Relaxed structures from a DFT study of interstitial H near the interface of Hf0.5Zr0.5O2/SiO2 on Si(001)

They can include metastable forms and reference structures, such as a clean host or a free molecule. Learned potentials proposed many of the starting structures, and made any amorphous part.

A periodic cell (H5Hf17O130Si122Zr16, charge +1), relaxed in HSE06:
290
Lattice="10.8885 0 0 0 10.8885 0 1.0861 -0.355 38.0228" pbc="T T T"
O 2.873 2.729 0.183
O 8.34 8.126 0.242
Si 4.044 3.861 0.278
Si 9.483 9.278 0.252
Si 1.608 1.734 0.414
Si 2.034 7.065 0.355
Si 4.131 9.407 0.418
Si 7.223 6.98 0.493
Si 7.527 1.812 0.562
Si 9.197 3.586 0.613
Si 0.275 8.161 1.52
Si 2.846 0.062 1.615
Si 5.694 2.805 1.645
Si 8.507 0.034 1.701
Si 3.039 5.47 1.708
Si 5.655 8.206 1.738
Si 8.325 5.394 1.8
Si 0.117 2.768 1.853
Si 4.289 1.405 2.957
Si 9.828 6.801 2.965
Si 1.547 9.538 2.993
Si 7.059 9.587 3.028
Si 1.577 4.166 3.065
Si 4.358 6.81 3.111
Si 9.798 1.302 3.191
Si 6.941 4.116 3.16
Si 5.66 0.066 4.347
Si 8.463 8.189 4.319
Si 2.944 2.748 4.37
Si 8.365 2.718 4.434
Si 0.228 5.495 4.433
Si 2.926 8.184 4.372
Si 5.649 5.482 4.528
Si 0.277 10.845 4.486
Si 7.14 6.831 5.733
Si 4.274 9.605 5.704
Si 1.621 1.38 5.785
Si 6.997 1.379 5.778
Si 4.272 4.079 5.802
Si 9.744 4.1 5.774
Si 1.571 6.858 5.779
Si 9.759 9.507 5.788
Si 5.904 8.43 6.915
Si 8.396 0.023 7.099
Si 0.21 2.719 7.127
Si 5.644 2.727 7.143
Si 2.852 5.411 7.111
Si 2.959 0.028 7.169
Si 8.405 5.456 7.171
Si 0.208 8.16 7.166
H 5.047 7.389 7.774
Si 4.318 1.385 8.533
Si 9.727 1.368 8.49
Si 1.534 4.082 8.518
Si 7.003 4.079 8.496
Si 9.755 6.807 8.545
Si 1.568 9.531 8.495
Si 7.09 9.603 8.545
Si 4.062 6.573 8.728
Si 11.057 -0.028 9.84
Si 5.687 0.033 9.885
Si 8.346 2.707 9.862
Si 2.95 2.769 9.857
Si 5.665 5.375 9.939
Si 11.088 5.434 9.903
Si 2.901 8.207 9.924
Si 8.377 8.161 9.893
Si 1.557 1.367 11.093
Si 9.677 4.077 11.217
Si 6.983 6.818 11.246
Si 4.368 9.532 11.225
Si 7.027 1.357 11.306
Si 4.301 4.06 11.331
Si 1.557 6.804 11.262
Si 9.706 9.531 11.284
Si 2.967 0.078 12.422
Si 11.054 2.645 12.45
Si 2.961 5.508 12.634
Si 8.332 5.454 12.595
Si 11.093 8.168 12.612
Si 8.327 -0.046 12.71
Si 5.677 2.703 12.702
Si 5.678 8.174 12.661
Si 1.523 4.031 13.726
Si 1.669 9.598 13.762
Si 9.778 1.315 13.947
Si 4.273 1.293 13.965
Si 9.719 6.808 13.956
Si 7.007 4.117 14.053
Si 4.25 6.912 14.073
Si 7.003 9.473 14.175
Si 2.617 2.514 15.09
Si 10.93 5.173 15.086
Si 0.554 0.174 15.179
Si 8.718 2.957 15.212
Si 3.275 8.766 15.243
Si 5.844 5.76 15.344
Si 5.094 10.382 15.262
Si 8.238 7.843 15.491
O 1.555 1.388 15.599
O 9.836 4.074 15.667
O 7.051 6.768 15.768
H 0.833 5.8 16.164
O 3.033 3.33 16.422
O 8.166 2.188 16.535
O 11.207 10.24 16.572
H 5.377 -0.078 16.659
O 5.105 5.411 16.743
O 2.49 8.652 16.7
O 8.91 8.102 16.964
Si 1.289 9.366 17.56
O 6.467 3.56 17.892
Si 7.85 2.73 18.034
Si 2.572 3.389 17.977
O 10.033 5.93 17.991
O 1.056 3.999 18.084
Si 5.305 4.651 18.152
Si 9.787 7.515 18.218
O 11.226 8.252 18.231
O 9.213 3.498 18.495
O 2.643 1.907 18.58
O 3.816 4.209 18.642
Si 10.491 4.514 18.66
O 1.974 10.271 18.704
O 7.442 1.529 19.001
O 5.933 5.572 19.319
Si 2.057 0.768 19.551
O 9.014 7.759 19.641
O 11.438 1.254 19.917
O 6.639 10.105 20.001
O 10.709 4.76 20.226
Si 7.514 0.567 20.289
O 9.108 0.271 20.461
Si 6.372 5.221 20.843
O 2.93 0.611 20.889
Si 10.37 1.036 21.085
O 7.819 4.577 21.111
Si 9.202 8.015 21.241
Hf 5.991 8.828 21.341
O 5.28 4.188 21.479
O 6.361 6.698 21.526
O 10.386 8.965 21.591
O 7.066 1.231 21.678
O 3.258 5.783 21.718
O 10.025 2.428 21.91
Zr 9.717 4.487 21.853
O 4.146 8.259 21.931
O 7.862 8.6 22.05
O 9.327 6.614 22.098
O 2.857 3.172 22.209
Si 3.892 4.392 22.246
O 1.556 7.71 22.196
O 11.009 0.293 22.376
Si 3.021 7.209 22.423
O 5.416 10.286 22.624
Hf 3.138 1.066 22.808
O 11.282 4.809 23.185
Zr 0.691 9.245 23.155
O 2.582 9.991 23.31
Zr 7.584 6.665 23.372
Hf 6.58 0.878 23.575
O 4.885 1.952 23.612
O 1.583 1.841 23.754
O 3.842 4.618 23.9
O 6.466 5.045 23.869
Hf 10.431 1.569 23.984
O 8.406 2.005 24.039
O 8.854 4.898 23.971
O 3.345 7.228 24.093
O 5.876 7.636 24.095
Hf 1.844 3.848 24.22
Zr 4.434 9.224 24.174
O 11.468 7.85 24.715
O 10.628 -0.232 24.794
Zr 10.426 6.044 24.783
O 8.725 7.468 24.834
O 6.235 10.183 24.943
Hf 5.037 5.948 25.039
O 3.706 0.345 25.117
Zr 7.505 3.641 25.071
O 11 3.087 25.305
O 1.386 5.499 25.497
O 6.571 1.71 25.57
Zr 4.535 2.219 25.769
O 2.702 3.028 25.945
O 5.583 4.045 25.98
Hf 2.147 7.337 26.065
O 3.699 8.789 26.08
O 6.703 6.288 26.375
O 3.758 6.063 26.568
O 8.622 9.77 26.584
O 9.788 6.013 26.659
Zr 6.827 -0.238 26.814
Hf 8.303 7.597 26.841
Hf 10.532 10.458 26.839
O 1.462 0.796 26.924
O 1.268 9.138 26.931
O 7.985 3.765 26.969
Zr 3.021 10.489 26.968
O 9.939 1.486 27.119
Hf 0.926 2.734 27.208
O 4.705 0.909 27.396
O 6.528 8.814 27.624
Zr 6.497 4.941 27.948
O 1.891 6.887 28.106
O 9.963 7.932 28.102
O 7.271 1.157 28.233
O 10.388 3.935 28.264
O 2.245 3.777 28.389
Hf 8.873 2.522 28.453
O 4.911 3.675 28.511
Zr 3.352 5.488 28.555
O 8.024 6.186 28.604
Hf 9.957 5.878 28.815
O 5.204 6.415 28.912
O 2.769 9.714 28.946
O 10.614 10.343 28.932
Zr 11.709 8.528 29.047
Zr 5.605 1.9 29.259
O 0.914 1.878 29.44
O 7.294 3.477 29.478
Hf 5.782 8.342 29.458
O 5.402 10.469 29.693
O 3.74 1.51 29.966
O 11.065 6.949 30.195
O 9.249 1.88 30.341
Hf 2.358 2.97 30.276
O 2.901 5.104 30.444
O 7.385 8.225 30.46
Hf 3.611 10.368 30.583
Zr 10.883 0.498 30.653
O 9.55 4.664 30.829
O 4.427 8.487 30.974
O 0.903 9.371 30.963
O 5.851 2.51 31.328
Zr 7.921 3.256 31.477
O 1.973 0.863 31.682
O 1.064 3.697 31.731
Si 10.589 4.508 32.042
Si 7.724 8.433 32.02
O 3.51 3.389 32.142
O 7.092 4.953 32.178
Hf 11.17 7.871 32.209
O 2.412 7.223 32.337
O 9.184 7.879 32.287
O 9.89 0.129 32.373
O 7.476 9.98 32.397
Zr 2.521 5.195 32.539
Si 4.834 2.609 32.595
O 7.82 1.733 32.728
O 11.24 5.825 32.697
O 3.234 9.854 32.772
O 6.527 7.619 32.853
Si 8.418 0.27 33.011
O 4.269 1.137 32.995
O 4.758 5.976 33.049
Hf 4.077 7.97 33.024
Si 2.763 0.486 33.069
O 9.8 3.606 33.171
Si 6.402 5.97 33.187
O 5.435 3.328 33.934
O 11.212 8.716 34.013
O 1.943 0.791 34.395
O 2.447 5.241 34.503
O 8.267 0.085 34.636
O 7.213 5.863 34.603
Si 10.009 3.45 34.819
O 3.437 7.657 34.898
O 11.529 2.892 35.187
O 3.499 2.544 35.441
O 8.822 2.519 35.358
O 9.653 4.916 35.391
O 9.289 7.472 35.351
Si 10.781 8.151 35.443
Si 1.972 1.956 35.527
Si 5.122 2.807 35.454
Si 2.471 6.497 35.515
Si 7.829 1.265 35.641
O 6.219 1.598 35.616
Si 8.51 6.071 35.561
O 11.859 7.018 35.847
O 5.443 3.812 36.707
O 10.815 9.24 36.688
O 1.889 1.266 36.998
O 2.912 5.923 36.979
O 7.89 6.015 37.067
O 8.164 0.811 37.151
H 5.869 9.633 37.24
H 10.773 3.667 37.316
O 4.14 7.916 37.979

A periodic cell (H5Hf17O130Si122Zr16, net moment 1 μB), relaxed in HSE06:
290
Lattice="10.8885 0 0 0 10.8885 0 1.0861 -0.355 38.0228" pbc="T T T"
O 2.849 2.741 0.155
O 8.311 8.126 0.212
Si 4.025 3.867 0.286
Si 9.455 9.278 0.263
Si 1.591 1.741 0.419
Si 2 7.07 0.378
Si 4.098 9.408 0.432
Si 7.191 6.986 0.495
Si 7.503 1.81 0.58
Si 9.172 3.584 0.623
Si 0.234 8.162 1.543
Si 2.822 0.072 1.625
Si 8.48 0.029 1.716
Si 5.668 2.805 1.652
Si 3.02 5.476 1.717
Si 5.628 8.209 1.747
Si 8.29 5.397 1.795
Si 0.099 2.77 1.857
Si 4.263 1.414 2.97
Si 9.761 6.811 2.983
Si 1.52 9.547 2.999
Si 7.027 9.589 3.048
Si 1.552 4.174 3.069
Si 4.336 6.815 3.126
Si 9.779 1.303 3.197
Si 6.92 4.116 3.166
Si 5.625 0.067 4.359
Si 8.346 2.717 4.443
Si 2.922 2.761 4.38
Si 0.181 5.503 4.414
Si 2.905 8.204 4.376
Si 8.396 8.181 4.37
Si 0.252 -0.041 4.501
Si 5.638 5.481 4.536
Si 1.531 6.859 5.743
Si 4.279 9.587 5.724
Si 1.605 1.388 5.791
Si 6.979 1.373 5.784
Si 4.253 4.094 5.809
Si 9.732 4.101 5.777
Si 7.056 6.842 5.806
Si 9.728 9.507 5.8
Si 8.363 0.007 7.119
Si 0.216 2.739 7.138
Si 5.633 2.733 7.144
Si 2.844 5.472 7.077
Si 5.675 8.268 7.076
Si 2.951 0.028 7.156
Si 8.397 5.46 7.167
Si 11.091 8.168 7.161
Si 4.046 7.081 8.246
Si 4.32 1.376 8.528
Si 9.733 1.356 8.486
Si 7.069 4.019 8.489
Si 1.568 4.119 8.505
Si 9.754 6.809 8.54
Si 1.55 9.558 8.493
Si 7.034 9.554 8.513
H 4.939 6.091 9.189
Si 11.054 -0.015 9.833
Si 2.967 2.778 9.84
Si 5.703 0.026 9.876
Si 8.384 2.68 9.869
Si 11.104 5.441 9.892
Si 2.9 8.245 9.872
Si 8.378 8.173 9.876
Si 5.91 5.182 10.107
Si 1.579 1.368 11.08
Si 9.703 4.076 11.211
Si 1.602 6.809 11.22
Si 4.373 9.531 11.205
Si 7.044 1.346 11.302
Si 4.328 4.019 11.349
Si 7.064 6.815 11.287
Si 9.719 9.526 11.273
Si 2.992 0.08 12.413
Si 11.082 2.642 12.438
Si 2.991 5.507 12.605
Si 8.393 5.451 12.624
Si 5.689 8.165 12.639
Si 11.13 8.163 12.585
Si 8.344 -0.057 12.703
Si 5.702 2.679 12.716
Si 1.559 4.025 13.708
Si 1.692 9.596 13.749
Si 9.799 1.311 13.932
Si 4.302 1.271 13.976
Si 9.785 6.806 13.972
Si 7.039 4.108 14.051
Si 4.272 6.901 14.059
Si 7.02 9.458 14.159
Si 2.642 2.503 15.077
Si 10.982 5.16 15.091
Si 0.576 0.173 15.164
Si 8.754 2.956 15.205
Si 3.292 8.751 15.23
Si 5.875 5.754 15.327
Si 5.113 10.353 15.262
Si 8.265 7.834 15.476
O 1.571 1.389 15.602
O 9.878 4.066 15.676
O 7.085 6.753 15.768
H 0.889 5.753 16.186
O 3.048 3.324 16.418
O 8.203 2.191 16.54
O 11.225 10.244 16.567
H 5.396 -0.118 16.665
O 5.133 5.409 16.736
O 2.503 8.643 16.697
O 8.919 8.102 16.967
Si 1.305 9.364 17.544
O 6.494 3.561 17.904
Si 7.877 2.731 18.029
Si 2.594 3.386 17.968
O 10.053 5.933 18
O 1.079 3.996 18.103
Si 5.326 4.65 18.139
Si 9.802 7.521 18.209
O 11.238 8.26 18.235
O 9.234 3.499 18.513
O 2.662 1.907 18.586
O 3.839 4.204 18.638
Si 10.512 4.516 18.658
O 1.986 10.266 18.701
O 7.468 1.531 19.003
O 5.942 5.572 19.318
Si 2.067 0.763 19.54
O 9.031 7.759 19.643
O 11.448 1.252 19.914
O 6.65 10.109 20.005
O 10.722 4.765 20.231
Si 7.526 0.572 20.288
O 9.117 0.267 20.479
Si 6.373 5.22 20.84
O 2.933 0.609 20.889
Si 10.385 1.036 21.084
O 7.821 4.581 21.125
Si 9.208 8.013 21.24
Hf 5.997 8.826 21.332
O 5.282 4.188 21.482
O 6.357 6.696 21.529
O 10.381 8.97 21.611
O 7.07 1.236 21.677
O 3.26 5.786 21.72
Zr 9.724 4.489 21.845
O 10.035 2.427 21.913
O 4.151 8.262 21.938
O 7.862 8.593 22.047
O 9.335 6.614 22.103
O 2.855 3.175 22.209
Si 3.892 4.394 22.245
O 1.56 7.715 22.199
O 11.032 0.299 22.377
Si 3.025 7.212 22.426
O 5.429 10.28 22.623
Hf 3.135 1.069 22.801
O 11.283 4.81 23.19
Zr 0.696 9.25 23.16
O 2.59 9.994 23.314
Zr 7.585 6.66 23.367
Hf 6.582 0.879 23.57
O 4.884 1.947 23.608
O 1.588 1.846 23.762
O 3.844 4.618 23.9
O 6.467 5.043 23.873
Hf 10.436 1.573 23.981
O 8.41 2.005 24.04
O 8.855 4.899 23.976
O 3.346 7.228 24.096
O 5.879 7.634 24.1
Hf 1.846 3.852 24.224
Zr 4.441 9.224 24.173
O 11.47 7.854 24.719
O 10.628 -0.228 24.794
Zr 10.425 6.047 24.783
O 8.722 7.468 24.834
O 6.237 10.186 24.944
Hf 5.038 5.948 25.042
O 3.708 0.347 25.125
Zr 7.507 3.642 25.072
O 11.001 3.087 25.308
O 1.385 5.502 25.501
O 6.571 1.712 25.567
Zr 4.534 2.218 25.767
O 2.704 3.032 25.95
O 5.583 4.045 25.983
Hf 2.148 7.339 26.069
O 3.699 8.791 26.081
O 6.7 6.292 26.379
O 3.758 6.064 26.57
O 8.622 9.772 26.586
O 9.787 6.018 26.66
Zr 6.828 -0.232 26.814
Hf 8.302 7.599 26.841
Hf 10.532 10.462 26.841
O 1.462 0.798 26.924
O 1.268 9.141 26.934
O 7.984 3.769 26.971
Zr 3.022 10.491 26.97
O 9.938 1.488 27.122
Hf 0.926 2.736 27.214
O 4.706 0.915 27.398
O 6.522 8.823 27.626
Zr 6.496 4.944 27.951
O 1.896 6.895 28.11
O 9.961 7.936 28.104
O 7.269 1.162 28.234
O 10.386 3.94 28.264
O 2.242 3.782 28.391
Hf 8.872 2.526 28.456
O 4.909 3.684 28.515
Zr 3.353 5.49 28.561
O 8.022 6.191 28.604
Hf 9.955 5.881 28.82
O 5.203 6.422 28.914
O 10.612 10.347 28.932
O 2.767 9.722 28.952
Zr 11.706 8.531 29.052
Zr 5.602 1.905 29.264
O 0.909 1.883 29.437
O 7.292 3.481 29.478
Hf 5.773 8.351 29.46
O 5.402 10.481 29.699
O 3.734 1.519 29.962
O 11.066 6.95 30.193
O 9.248 1.887 30.341
Hf 2.351 2.976 30.28
O 2.897 5.108 30.446
O 7.378 8.231 30.457
Hf 3.61 10.379 30.59
Zr 10.879 0.502 30.657
O 9.546 4.673 30.824
O 4.421 8.496 30.974
O 0.891 9.375 30.966
O 5.841 2.52 31.326
Zr 7.916 3.264 31.483
O 1.965 0.868 31.677
O 1.054 3.701 31.731
Si 10.58 4.515 32.043
Si 7.717 8.435 32.02
O 3.5 3.391 32.144
O 7.078 4.961 32.166
Hf 11.163 7.878 32.222
O 2.403 7.228 32.337
O 9.176 7.877 32.276
O 9.881 0.136 32.371
O 7.472 9.981 32.395
Si 4.826 2.614 32.598
Zr 2.514 5.199 32.551
O 7.809 1.733 32.715
O 11.233 5.83 32.698
O 6.517 7.623 32.848
O 3.219 9.859 32.77
Si 8.409 0.273 33.014
O 4.262 1.135 32.977
O 4.747 5.981 33.043
Hf 4.066 7.974 33.034
Si 2.752 0.492 33.07
O 9.782 3.614 33.165
Si 6.391 5.974 33.185
O 5.426 3.331 33.933
O 11.19 8.731 34.014
O 1.929 0.799 34.389
O 2.444 5.251 34.505
O 8.252 0.092 34.635
O 7.201 5.864 34.594
Si 9.994 3.456 34.821
O 3.425 7.661 34.896
O 11.517 2.899 35.169
O 8.803 2.522 35.341
O 9.27 7.477 35.334
O 3.486 2.549 35.419
O 9.636 4.924 35.383
Si 10.759 8.161 35.449
Si 1.959 1.962 35.529
Si 5.109 2.814 35.461
Si 2.456 6.504 35.528
Si 7.815 1.269 35.65
O 6.205 1.6 35.608
Si 8.492 6.078 35.565
O 11.839 7.02 35.822
O 5.428 3.82 36.705
O 10.798 9.242 36.691
O 1.874 1.272 36.991
O 2.884 5.935 36.988
O 7.862 6.024 37.059
O 8.154 0.818 37.152
H 5.831 9.625 37.245
H 10.735 3.643 37.311
O 4.096 7.927 37.986

A periodic cell (H5Hf17O130Si122Zr16, charge -1), relaxed in HSE06:
290
Lattice="10.8885 0 0 0 10.8885 0 1.0861 -0.355 38.0228" pbc="T T T"
O 2.856 2.723 0.139
O 8.324 8.112 0.198
Si 4.03 3.85 0.304
Si 9.464 9.268 0.281
Si 1.599 1.727 0.432
Si 2.011 7.057 0.391
Si 4.108 9.388 0.437
Si 7.206 6.977 0.515
Si 7.508 1.801 0.594
Si 9.175 3.573 0.631
Si 2.83 0.049 1.629
Si 0.249 8.151 1.555
Si 8.481 0.019 1.728
Si 5.671 2.785 1.671
Si 3.024 5.462 1.731
Si 8.308 5.388 1.812
Si 5.636 8.198 1.76
Si 0.104 2.762 1.863
Si 4.27 1.38 2.983
Si 9.788 6.798 3.001
Si 1.531 9.534 3.017
Si 1.562 4.154 3.083
Si 4.345 6.801 3.139
Si 7.039 9.572 3.064
Si 9.783 1.296 3.206
Si 6.92 4.114 3.175
Si 5.632 0.037 4.388
Si 2.938 2.74 4.384
Si 0.209 5.491 4.444
Si 2.916 8.191 4.401
Si 8.409 8.159 4.376
Si 8.348 2.712 4.452
Si 0.256 10.84 4.511
Si 5.641 5.474 4.555
Si 1.609 1.379 5.798
Si 6.98 1.367 5.799
Si 4.247 4.087 5.814
Si 9.733 4.097 5.791
Si 7.054 6.844 5.816
Si 1.548 6.855 5.789
Si 9.733 9.499 5.805
Si 4.28 9.57 5.769
Si 8.371 0.004 7.122
Si 0.213 2.727 7.141
Si 5.634 2.74 7.147
Si 2.869 5.457 7.115
Si 5.682 8.242 7.115
Si 2.941 0.023 7.174
Si 8.386 5.457 7.171
Si 0.206 8.174 7.178
H 5.531 5.597 7.393
Si 4.495 6.618 8.319
Si 4.322 1.377 8.53
Si 9.729 1.354 8.489
Si 1.554 4.115 8.503
Si 6.978 4.108 8.496
Si 9.751 6.804 8.541
Si 1.6 9.505 8.525
Si 7.033 9.563 8.513
Si 11.072 -0.033 9.826
Si 8.349 2.708 9.833
Si 2.964 2.788 9.843
Si 3.038 8.095 9.757
Si 5.693 0.023 9.885
Si 5.675 5.418 9.938
Si 11.107 5.45 9.9
Si 8.367 8.173 9.881
Si 1.571 1.374 11.073
Si 9.687 4.079 11.192
Si 1.623 6.846 11.188
Si 4.336 9.503 11.169
Si 7.04 1.361 11.285
Si 4.318 4.094 11.311
Si 7.002 6.818 11.255
Si 9.715 9.533 11.266
Si 2.982 0.072 12.389
Si 11.068 2.654 12.428
Si 2.961 5.524 12.606
Si 8.361 5.461 12.585
Si 5.679 8.193 12.632
Si 11.129 8.166 12.566
Si 8.336 -0.04 12.694
Si 5.686 2.715 12.67
Si 1.534 4.041 13.708
Si 1.678 9.606 13.742
Si 4.285 1.298 13.93
Si 9.791 1.326 13.927
Si 9.752 6.818 13.936
Si 7.021 4.122 14.028
Si 4.262 6.919 14.049
Si 7.008 9.481 14.155
Si 2.632 2.515 15.057
Si 10.943 5.175 15.07
Si 0.571 0.189 15.155
Si 8.734 2.972 15.189
Si 3.29 8.774 15.216
Si 5.101 10.393 15.239
Si 5.865 5.771 15.311
Si 8.248 7.847 15.458
O 1.574 1.396 15.608
O 9.846 4.086 15.688
O 7.073 6.765 15.779
H 0.841 5.785 16.165
O 3.054 3.324 16.411
O 8.182 2.208 16.534
H 5.368 -0.067 16.644
O 11.218 10.264 16.569
O 5.135 5.41 16.73
O 2.507 8.666 16.697
O 8.914 8.107 16.958
Si 1.301 9.378 17.53
O 6.484 3.564 17.938
Si 7.871 2.738 18.021
Si 2.592 3.394 17.951
O 10.048 5.943 18.014
O 1.075 4 18.096
Si 5.316 4.66 18.132
Si 9.799 7.534 18.194
O 11.235 8.272 18.231
O 9.228 3.504 18.518
O 2.66 1.921 18.59
O 3.83 4.216 18.636
Si 10.509 4.519 18.644
O 1.974 10.273 18.707
O 7.48 1.533 19.003
O 5.926 5.586 19.32
Si 2.061 0.773 19.53
O 9.034 7.774 19.642
O 11.445 1.266 19.918
O 6.651 10.115 20.009
O 10.723 4.757 20.226
Si 7.528 0.579 20.286
O 9.116 0.267 20.497
Si 6.367 5.224 20.832
O 2.926 0.618 20.885
Si 10.386 1.042 21.087
O 7.816 4.591 21.129
Si 9.207 8.017 21.235
Hf 5.998 8.825 21.324
O 5.28 4.191 21.485
O 6.35 6.696 21.533
O 10.374 8.974 21.629
O 7.066 1.244 21.676
O 3.258 5.793 21.723
Zr 9.725 4.494 21.832
O 10.033 2.429 21.922
O 4.152 8.268 21.948
O 7.858 8.59 22.045
O 9.336 6.616 22.101
O 2.851 3.183 22.212
Si 3.89 4.399 22.244
O 1.56 7.721 22.204
O 11.041 0.305 22.378
Si 3.024 7.217 22.43
O 5.437 10.276 22.623
Hf 3.128 1.074 22.79
O 11.281 4.812 23.191
Zr 0.696 9.257 23.164
O 2.594 10.001 23.317
Zr 7.584 6.657 23.361
Hf 6.581 0.881 23.566
O 4.879 1.943 23.606
O 1.59 1.85 23.766
O 3.843 4.621 23.901
O 6.465 5.042 23.877
Hf 10.436 1.579 23.981
O 8.409 2.005 24.045
O 8.853 4.901 23.981
O 3.345 7.23 24.099
O 5.88 7.631 24.107
Hf 1.845 3.855 24.225
Zr 4.444 9.225 24.172
O 11.469 7.858 24.723
O 10.63 -0.223 24.797
Zr 10.424 6.051 24.781
O 8.719 7.468 24.834
O 6.239 10.187 24.945
Hf 5.039 5.948 25.045
O 3.711 0.345 25.137
Zr 7.508 3.644 25.074
O 11.001 3.088 25.311
O 1.383 5.506 25.501
O 6.569 1.714 25.566
Zr 4.533 2.215 25.768
O 2.704 3.034 25.951
O 5.583 4.045 25.987
Hf 2.149 7.34 26.071
O 3.701 8.791 26.084
O 6.701 6.292 26.384
O 3.757 6.063 26.571
O 8.625 9.773 26.588
O 9.788 6.021 26.66
Zr 6.83 -0.23 26.814
Hf 8.304 7.598 26.841
Hf 10.536 10.463 26.845
O 1.466 0.798 26.927
O 1.271 9.142 26.939
O 7.986 3.769 26.973
Zr 3.026 10.489 26.977
O 9.941 1.488 27.127
Hf 0.93 2.736 27.216
O 4.711 0.916 27.403
O 6.523 8.828 27.628
Zr 6.498 4.943 27.954
O 1.899 6.897 28.112
O 9.962 7.936 28.107
O 7.273 1.165 28.235
O 10.39 3.942 28.264
O 2.245 3.783 28.392
Hf 8.876 2.528 28.462
O 4.912 3.686 28.521
Zr 3.355 5.491 28.566
O 8.024 6.191 28.606
Hf 9.957 5.882 28.824
O 5.205 6.424 28.916
O 10.615 10.348 28.934
O 2.771 9.723 28.96
Zr 11.707 8.53 29.059
Zr 5.606 1.906 29.271
O 0.913 1.884 29.438
O 7.297 3.483 29.482
Hf 5.775 8.353 29.465
O 5.409 10.486 29.707
O 3.736 1.52 29.961
O 11.07 6.947 30.192
O 9.254 1.886 30.342
Hf 2.354 2.978 30.283
O 2.901 5.106 30.447
O 7.378 8.227 30.46
Hf 3.616 10.381 30.599
Zr 10.883 0.501 30.662
O 9.55 4.674 30.824
O 4.426 8.498 30.977
O 0.887 9.372 30.971
O 5.842 2.525 31.329
Zr 7.919 3.266 31.493
O 1.967 0.865 31.678
O 1.056 3.7 31.732
Si 10.582 4.513 32.046
Si 7.72 8.429 32.023
O 3.503 3.389 32.145
O 7.082 4.961 32.172
Hf 11.168 7.878 32.237
O 2.407 7.226 32.339
O 9.18 7.87 32.272
O 9.883 0.136 32.372
O 7.479 9.977 32.394
Si 4.829 2.613 32.605
Zr 2.517 5.196 32.561
O 7.809 1.726 32.707
O 11.236 5.828 32.699
O 3.218 9.855 32.771
O 6.522 7.62 32.853
Si 8.412 0.27 33.019
O 4.264 1.128 32.965
O 4.751 5.98 33.046
Hf 4.067 7.971 33.046
Si 2.753 0.49 33.074
O 9.781 3.611 33.162
Si 6.396 5.971 33.196
O 5.428 3.325 33.939
O 11.184 8.732 34.02
O 1.93 0.795 34.39
O 2.45 5.249 34.506
O 8.254 0.089 34.635
O 7.203 5.861 34.602
Si 9.995 3.451 34.827
O 3.423 7.655 34.896
O 11.519 2.892 35.161
O 8.799 2.517 35.329
O 9.27 7.473 35.33
O 3.487 2.544 35.408
O 9.639 4.922 35.376
Si 1.962 1.955 35.539
Si 5.111 2.807 35.474
Si 2.457 6.497 35.54
Si 10.756 8.16 35.462
O 6.206 1.589 35.6
Si 8.495 6.074 35.58
Si 7.816 1.263 35.659
O 11.835 7.01 35.807
O 5.435 3.808 36.712
O 10.808 9.234 36.699
O 1.88 1.263 36.993
O 2.88 5.926 36.992
O 7.872 6.014 37.069
O 8.162 0.815 37.154
H 5.838 9.606 37.245
H 10.723 3.623 37.309
O 4.117 7.899 37.972
